Relaxed structures from a DFT study of interstitial H at the perfect basal screw dislocation in AlN (P63mc)

They can include metastable forms and reference structures, such as a clean host or a free molecule. Learned potentials proposed many of the starting structures, and made any amorphous part.

The defect in the dipole's cell (Al288HN288, charge -1), relaxed in r2SCAN:
577
Lattice="16.2484 -14.9327 1.5532 16.1962 14.9327 -1.5536 0 0 12.4276" pbc="T T T"
N 22.727 7.17 -0.675
Al 10.135 7.755 -0.579
Al 20.936 7.775 -0.488
N 20.938 9.677 -0.461
N 20.925 4.723 -0.389
Al 11.942 5.286 -0.383
N 11.933 7.177 -0.431
N 17.32 7.197 -0.371
Al 15.526 7.783 -0.359
N 15.529 9.677 -0.357
Al 11.932 10.249 -0.436
Al 17.322 10.269 -0.356
N 15.532 4.702 -0.283
Al 17.323 5.302 -0.299
N 17.322 12.165 -0.285
Al 15.527 12.754 -0.256
N 11.926 2.197 -0.163
Al 20.914 2.82 -0.239
N 17.316 2.215 -0.132
Al 15.528 2.804 -0.137
N 15.565 -0.282 0.115
Al 17.354 0.317 0.088
N 20.953 -0.299 0.187
Al 11.959 0.296 0.157
N 3.775 2.209 0.187
Al 29.061 2.807 0.18
N 17.359 -2.766 0.29
Al 15.566 -2.18 0.264
N 10.2 -0.302 0.349
Al 22.741 0.302 0.322
N 25.422 2.197 0.33
N 11.964 -2.789 0.355
Al 20.978 -2.195 0.401
Al 10.177 -2.188 0.498
Al 7.441 2.795 0.524
N 10.164 -5.264 0.614
N 7.439 4.688 0.59
Al 25.45 5.278 0.584
Al 22.759 -4.699 0.665
N 22.733 -2.834 0.683
Al 6.535 -4.667 0.922
N 23.665 4.7 0.947
Al 23.643 7.765 0.853
N 26.395 -5.294 0.964
N 6.522 -2.766 0.956
Al 23.667 2.797 0.999
Al 9.226 5.271 0.962
N 9.217 7.163 0.957
Al 26.402 -2.2 1.089
N 20.017 7.202 1.081
Al 12.833 7.774 1.131
N 12.839 9.664 1.125
Al 20.024 10.263 1.109
N 28.197 -2.796 1.219
Al 4.731 -2.192 1.17
N 9.177 2.191 1.238
N 12.844 4.693 1.198
Al 20.02 5.306 1.164
N 14.628 7.188 1.195
Al 18.224 7.785 1.173
N 18.226 9.681 1.187
Al 14.628 10.265 1.199
N 26.462 -0.316 1.301
Al 6.481 0.33 1.305
N 18.224 4.714 1.26
Al 14.634 5.293 1.256
N 14.634 12.158 1.283
Al 18.224 12.751 1.276
N 4.72 -0.294 1.374
N 31.781 -0.281 1.445
Al 28.196 0.304 1.433
N 14.624 2.206 1.434
N 19.985 2.215 1.355
Al 12.836 2.8 1.376
Al 18.213 2.813 1.401
Al 1.12 0.314 1.465
Al 14.655 0.306 1.65
N 14.658 -12.72 1.673
Al 18.243 -12.123 1.7
N 12.875 -0.293 1.725
N 18.249 -0.279 1.672
Al 20.038 0.323 1.68
N 28.164 2.21 1.725
N 18.259 -10.225 1.842
Al 14.666 -9.637 1.849
N 14.663 -2.775 1.833
Al 18.26 -2.177 1.839
Al 4.683 2.815 1.783
N 12.877 -10.227 1.907
Al 20.05 -9.632 1.934
N 14.662 -7.74 1.913
Al 18.258 -7.148 1.935
N 18.259 -5.254 1.926
Al 14.664 -4.67 1.914
Al 12.87 -2.189 1.879
Al 9.222 0.278 1.895
N 6.436 2.181 1.943
Al 26.377 2.804 1.881
N 20.05 -7.742 2.028
Al 12.865 -7.156 1.979
N 12.87 -5.262 1.993
Al 20.058 -4.666 2.005
N 20.042 -2.772 1.952
N 9.238 -2.771 2.095
N 23.737 -0.291 2.096
N 26.383 4.7 2.096
Al 6.506 5.276 2.134
N 9.243 -7.749 2.157
N 23.684 -5.285 2.237
Al 9.249 -4.674 2.183
Al 23.681 -2.171 2.212
Al 23.674 -7.174 2.256
N 7.455 -5.259 2.449
N 22.724 7.189 2.433
Al 25.472 -4.681 2.492
Al 7.455 -2.183 2.497
Al 22.728 5.285 2.505
Al 10.13 7.77 2.524
N 25.465 -2.789 2.598
N 10.155 4.685 2.561
Al 20.931 7.78 2.616
N 20.936 9.68 2.644
N 3.819 -2.773 2.724
N 7.503 -0.289 2.709
N 22.655 2.201 2.696
N 20.925 4.726 2.717
Al 11.939 5.29 2.724
N 11.927 7.183 2.677
N 17.32 7.197 2.735
Al 15.526 7.783 2.748
Al 11.929 10.257 2.669
Al 29.087 -2.183 2.798
Al 25.435 0.277 2.829
Al 10.15 2.801 2.781
N 15.531 4.703 2.824
Al 17.322 5.302 2.805
N 15.53 9.677 2.752
Al 17.323 10.269 2.75
N 17.322 12.165 2.822
N 11.925 2.197 2.943
Al 20.905 2.824 2.858
Al 15.528 12.755 2.852
N 2.026 -0.283 2.992
N 29.109 -0.288 2.967
Al 3.807 0.319 2.977
Al 30.879 0.313 3.022
N 17.307 2.215 2.977
Al 15.522 2.806 2.971
N 17.346 -12.721 3.231
Al 15.557 -12.126 3.242
N 15.555 -0.282 3.223
Al 17.34 0.317 3.195
N 20.935 -0.285 3.297
Al 11.959 0.296 3.263
N 3.776 2.209 3.294
Al 29.067 2.81 3.287
N 15.568 -10.227 3.387
Al 17.358 -9.633 3.403
N 17.352 -2.768 3.4
Al 15.561 -2.18 3.371
Al 22.698 0.356 3.419
N 25.409 2.21 3.426
N 20.958 -10.222 3.487
Al 11.971 -9.638 3.487
N 11.959 -7.739 3.541
N 17.357 -7.738 3.48
Al 15.563 -7.15 3.468
N 15.564 -5.256 3.469
Al 17.359 -4.663 3.469
N 11.965 -2.787 3.461
Al 20.962 -2.184 3.504
N 10.2 -0.301 3.455
Al 20.962 -7.154 3.598
N 20.965 -5.259 3.578
Al 11.963 -4.679 3.553
Al 10.178 -2.187 3.604
Al 7.442 2.796 3.632
Al 10.16 -7.157 3.693
N 10.166 -5.257 3.721
N 22.742 -2.775 3.748
N 7.44 4.689 3.697
Al 25.452 5.293 3.688
N 22.752 -7.761 3.782
Al 22.762 -4.665 3.755
Al 6.535 -4.665 4.027
N 23.664 4.72 4.047
Al 23.644 7.78 3.96
N 26.386 -5.27 4.064
N 6.522 -2.764 4.062
Al 23.669 2.823 4.093
Al 9.225 5.279 4.067
N 9.214 7.175 4.061
Al 26.395 -2.176 4.192
N 20.015 7.205 4.186
Al 12.83 7.78 4.237
N 12.835 9.671 4.23
Al 20.023 10.267 4.215
N 28.184 -2.785 4.322
Al 4.731 -2.19 4.276
N 9.177 2.19 4.345
N 12.841 4.696 4.304
Al 20.015 5.311 4.268
N 14.625 7.191 4.301
Al 18.221 7.788 4.279
N 18.226 9.683 4.294
Al 14.625 10.268 4.306
N 26.424 -0.291 4.371
Al 6.481 0.331 4.411
N 18.221 4.718 4.366
Al 14.63 5.296 4.361
N 14.628 12.162 4.388
Al 18.224 12.753 4.382
N 4.721 -0.293 4.481
Al 28.179 0.309 4.529
N 14.617 2.207 4.54
N 19.981 2.225 4.455
Al 12.832 2.802 4.483
Al 18.205 2.818 4.504
N 31.784 -0.28 4.556
Al 1.121 0.315 4.573
N 14.661 -12.719 4.781
Al 18.244 -12.122 4.807
N 12.871 -0.293 4.833
N 18.236 -0.277 4.778
Al 14.648 0.307 4.757
Al 20.014 0.335 4.783
N 28.158 2.214 4.825
N 18.26 -10.223 4.949
N 14.662 -2.774 4.942
Al 18.255 -2.177 4.946
Al 4.683 2.817 4.889
N 12.881 -10.225 5.014
Al 14.669 -9.636 4.956
Al 20.051 -9.628 5.041
N 14.663 -7.739 5.021
Al 18.259 -7.146 5.042
N 18.26 -5.252 5.032
Al 14.664 -4.669 5.021
Al 12.869 -2.188 4.987
Al 9.223 0.277 5.003
N 6.436 2.182 5.05
Al 26.375 2.814 4.978
N 20.051 -7.736 5.134
Al 12.867 -7.153 5.086
N 12.87 -5.26 5.1
Al 20.058 -4.662 5.113
N 20.042 -2.767 5.058
N 23.73 -0.287 5.074
N 9.239 -2.766 5.202
N 26.384 4.709 5.194
Al 6.506 5.281 5.239
N 9.244 -7.737 5.262
N 23.678 -5.26 5.335
Al 9.25 -4.667 5.29
Al 23.677 -2.173 5.304
Al 23.67 -7.158 5.359
N 22.72 7.205 5.536
N 7.456 -5.249 5.556
Al 25.47 -4.663 5.598
Al 7.455 -2.182 5.604
Al 22.724 5.309 5.605
Al 10.128 7.776 5.629
N 25.461 -2.766 5.701
N 22.655 2.207 5.735
N 10.154 4.686 5.666
Al 20.927 7.79 5.72
N 20.934 9.686 5.75
N 3.819 -2.77 5.83
N 7.503 -0.288 5.817
N 20.925 4.736 5.823
Al 11.938 5.293 5.831
N 11.925 7.187 5.783
N 17.317 7.202 5.84
Al 11.926 10.264 5.776
Al 29.081 -2.177 5.904
Al 25.431 0.294 5.93
Al 10.15 2.802 5.887
N 15.526 4.706 5.929
Al 17.316 5.308 5.91
Al 15.524 7.786 5.854
N 15.528 9.68 5.857
Al 17.322 10.272 5.857
N 17.321 12.167 5.927
Al 20.9 2.835 5.957
Al 15.527 12.757 5.957
N 2.027 -0.282 6.099
N 29.094 -0.282 6.066
Al 3.808 0.32 6.084
Al 30.871 0.314 6.126
N 11.925 2.197 6.052
N 17.295 2.217 6.078
Al 15.514 2.809 6.075
N 17.349 -12.72 6.337
Al 15.561 -12.124 6.349
N 15.549 -0.283 6.33
Al 17.329 0.319 6.301
N 20.931 -0.269 6.384
Al 11.958 0.296 6.372
Al 22.696 0.362 6.419
N 3.776 2.21 6.4
Al 29.069 2.813 6.388
N 15.571 -10.225 6.494
Al 17.36 -9.631 6.51
N 17.353 -2.767 6.509
Al 15.561 -2.18 6.48
N 25.398 2.224 6.51
N 20.958 -10.219 6.593
Al 11.973 -9.632 6.592
N 11.96 -7.734 6.646
N 17.359 -7.735 6.587
Al 15.564 -7.149 6.575
N 15.565 -5.254 6.577
Al 17.36 -4.662 6.577
N 11.966 -2.785 6.569
Al 20.959 -2.174 6.61
N 10.2 -0.301 6.564
Al 20.962 -7.149 6.705
N 20.965 -5.253 6.686
Al 11.964 -4.677 6.661
Al 10.177 -2.187 6.713
Al 7.441 2.795 6.737
Al 10.162 -7.148 6.799
N 10.167 -5.251 6.827
N 22.74 -2.762 6.844
N 7.438 4.689 6.802
Al 25.455 5.311 6.786
N 22.753 -7.754 6.885
Al 22.76 -4.655 6.862
Al 6.535 -4.664 7.137
Al 23.653 2.866 7.143
N 23.67 4.748 7.128
Al 23.64 7.772 7.074
N 26.382 -5.261 7.165
N 6.522 -2.763 7.17
Al 9.223 5.277 7.171
N 9.212 7.172 7.162
Al 26.389 -2.155 7.305
N 20.011 7.218 7.288
Al 12.831 7.781 7.343
N 12.836 9.672 7.333
Al 20.023 10.264 7.324
N 28.178 -2.777 7.428
Al 4.731 -2.191 7.385
N 12.843 4.695 7.41
Al 20.004 5.329 7.368
N 14.626 7.192 7.408
Al 18.218 7.793 7.386
N 18.223 9.686 7.401
Al 14.625 10.27 7.412
N 26.407 -0.271 7.479
Al 6.481 0.33 7.519
N 9.176 2.191 7.452
N 19.953 2.234 7.54
N 18.212 4.724 7.468
Al 14.631 5.297 7.47
N 14.629 12.164 7.493
Al 18.223 12.752 7.489
N 4.72 -0.293 7.588
Al 28.168 0.316 7.636
Al 12.834 2.802 7.591
Al 18.186 2.826 7.602
N 31.781 -0.278 7.659
Al 1.119 0.315 7.679
N 14.621 2.208 7.651
N 14.662 -12.718 7.884
Al 18.244 -12.121 7.915
N 12.873 -0.292 7.942
N 18.231 -0.278 7.879
Al 14.651 0.308 7.868
Al 19.995 0.347 7.871
N 28.165 2.22 7.921
Al 4.683 2.816 7.996
N 12.882 -10.222 8.117
N 18.26 -10.223 8.056
Al 14.67 -9.634 8.062
Al 20.051 -9.627 8.147
N 14.664 -7.737 8.127
Al 18.26 -7.143 8.15
N 18.264 -5.248 8.14
Al 14.664 -4.668 8.13
N 14.663 -2.773 8.051
Al 12.87 -2.188 8.095
Al 18.259 -2.176 8.054
N 23.712 -0.265 8.071
Al 9.223 0.278 8.111
Al 26.388 2.836 8.063
N 20.052 -7.736 8.24
Al 12.867 -7.151 8.194
N 12.871 -5.258 8.208
Al 20.062 -4.654 8.224
N 20.052 -2.756 8.17
N 6.436 2.182 8.157
N 9.238 -2.77 8.311
N 26.385 4.727 8.286
Al 6.506 5.279 8.345
N 9.244 -7.725 8.364
N 23.677 -5.258 8.439
Al 9.249 -4.674 8.4
Al 23.67 -2.147 8.415
Al 23.67 -7.156 8.465
N 22.723 7.176 8.649
N 7.452 -5.253 8.666
Al 25.468 -4.657 8.704
Al 7.455 -2.184 8.713
N 22.595 2.37 8.693
Al 22.725 5.256 8.724
Al 10.133 7.763 8.729
N 25.453 -2.758 8.804
N 10.154 4.687 8.772
Al 20.932 7.773 8.832
N 3.819 -2.772 8.938
N 7.503 -0.289 8.924
N 20.894 4.773 8.927
Al 11.941 5.289 8.938
N 11.93 7.18 8.888
N 17.32 7.202 8.95
N 20.935 9.676 8.858
Al 11.927 10.264 8.88
Al 29.081 -2.173 9.008
Al 10.15 2.802 8.994
Al 20.857 2.895 9.027
N 15.531 4.705 9.037
Al 17.321 5.307 9.021
Al 15.525 7.785 8.961
N 15.528 9.679 8.963
Al 17.321 10.272 8.965
N 17.32 12.167 9.035
Al 25.394 0.354 9.06
Al 15.526 12.756 9.064
N 2.026 -0.282 9.205
N 29.097 -0.278 9.165
Al 3.807 0.319 9.191
Al 30.872 0.315 9.23
N 11.925 2.197 9.159
N 17.31 2.219 9.192
Al 15.523 2.807 9.187
Al 22.605 0.549 9.26
N 17.346 -12.719 9.444
N 15.56 -0.281 9.44
Al 17.346 0.321 9.415
Al 15.557 -12.124 9.456
N 20.941 -0.247 9.461
Al 11.959 0.296 9.479
N 3.775 2.21 9.507
Al 29.058 2.81 9.498
N 15.569 -10.226 9.601
Al 17.359 -9.631 9.617
N 17.357 -2.763 9.617
Al 15.564 -2.179 9.588
N 25.469 2.271 9.586
N 20.958 -10.221 9.7
Al 11.973 -9.629 9.697
N 17.358 -7.736 9.693
Al 15.564 -7.149 9.683
N 15.567 -5.254 9.684
Al 17.362 -4.66 9.685
N 11.965 -2.788 9.676
Al 20.989 -2.158 9.721
N 10.2 -0.302 9.671
N 11.962 -7.732 9.754
Al 20.964 -7.15 9.811
N 20.971 -5.255 9.791
Al 11.962 -4.682 9.77
Al 10.177 -2.189 9.82
Al 7.441 2.795 9.844
Al 10.158 -7.164 9.912
N 10.165 -5.261 9.939
N 7.439 4.689 9.909
Al 25.435 5.253 9.901
N 22.754 -7.758 9.989
Al 22.766 -4.65 9.97
N 22.763 -2.755 9.967
Al 6.533 -4.667 10.245
Al 23.641 7.762 10.176
N 26.391 -5.283 10.257
N 6.521 -2.766 10.278
H 23.703 0.959 10.309
Al 23.649 2.673 10.258
N 23.652 4.647 10.258
Al 9.225 5.276 10.279
N 9.217 7.172 10.272
Al 26.381 -2.166 10.414
N 20.013 7.213 10.408
Al 12.832 7.776 10.449
N 12.835 9.667 10.439
Al 20.024 10.26 10.431
N 28.184 -2.778 10.53
Al 4.73 -2.192 10.492
N 12.845 4.693 10.517
Al 20.011 5.322 10.495
N 14.628 7.189 10.515
Al 18.221 7.79 10.496
N 18.224 9.685 10.509
Al 14.625 10.267 10.519
N 26.42 -0.274 10.566
Al 6.481 0.33 10.625
N 9.177 2.191 10.558
N 18.221 4.718 10.581
Al 14.634 5.294 10.577
N 14.631 12.161 10.601
Al 18.224 12.751 10.596
N 4.72 -0.294 10.695
Al 28.175 0.312 10.735
N 20.007 2.236 10.657
Al 12.837 2.8 10.697
Al 18.22 2.818 10.719
N 31.779 -0.279 10.765
Al 1.119 0.314 10.786
N 14.624 2.207 10.757
N 14.656 -12.717 10.992
Al 18.243 -12.123 11.021
N 12.875 -0.293 11.048
N 18.27 -0.27 10.988
Al 14.654 0.307 10.974
Al 20.065 0.342 11.003
N 28.16 2.213 11.043
Al 4.682 2.815 11.103
N 12.876 -10.225 11.226
N 18.259 -10.225 11.163
Al 14.666 -9.637 11.17
N 14.663 -7.74 11.235
N 18.264 -5.251 11.245
Al 14.664 -4.669 11.236
N 14.663 -2.774 11.156
Al 12.87 -2.19 11.201
Al 18.271 -2.171 11.159
Al 9.222 0.278 11.216
Al 26.366 2.801 11.194
Al 20.05 -9.631 11.252
N 20.051 -7.741 11.343
Al 12.867 -7.155 11.302
Al 18.26 -7.146 11.256
N 12.871 -5.261 11.316
Al 20.063 -4.661 11.325
N 20.058 -2.764 11.265
N 6.436 2.182 11.263
N 9.237 -2.771 11.418
N 26.378 4.698 11.415
N 9.237 -7.761 11.476
N 23.681 -5.27 11.548
Al 9.248 -4.674 11.506
Al 6.506 5.277 11.453
Al 23.67 -7.166 11.569
Al 23.727 -2.257 11.608
N 23.918 -0.509 11.722
N 7.454 -5.26 11.771
Al 25.494 -4.713 11.812
Al 7.455 -2.184 11.819
Al 22.736 5.253 11.819
N 25.526 -2.858 11.92
N 10.155 4.685 11.879
N 3.819 -2.774 12.045
N 7.503 -0.288 12.031
Al 29.081 -2.182 12.115
N 22.638 2.169 12.057
Al 10.151 2.801 12.1
Al 25.486 0.241 12.206
N 2.026 -0.283 12.312
N 29.096 -0.286 12.275
Al 3.807 0.319 12.298
Al 30.872 0.311 12.337
N 17.345 -12.721 12.551
Al 15.555 -12.126 12.563
N 15.567 -10.228 12.708
Al 17.358 -9.633 12.723
N 20.957 -10.221 12.807
Al 11.964 -9.641 12.806
N 17.358 -7.738 12.8
Al 15.564 -7.15 12.789
N 15.567 -5.255 12.79
Al 17.362 -4.662 12.789
N 11.957 -7.741 12.86
Al 20.958 -7.162 12.917
N 20.958 -5.272 12.898
Al 11.961 -4.682 12.875
Al 10.155 -7.168 13.012
N 22.754 -7.76 13.099
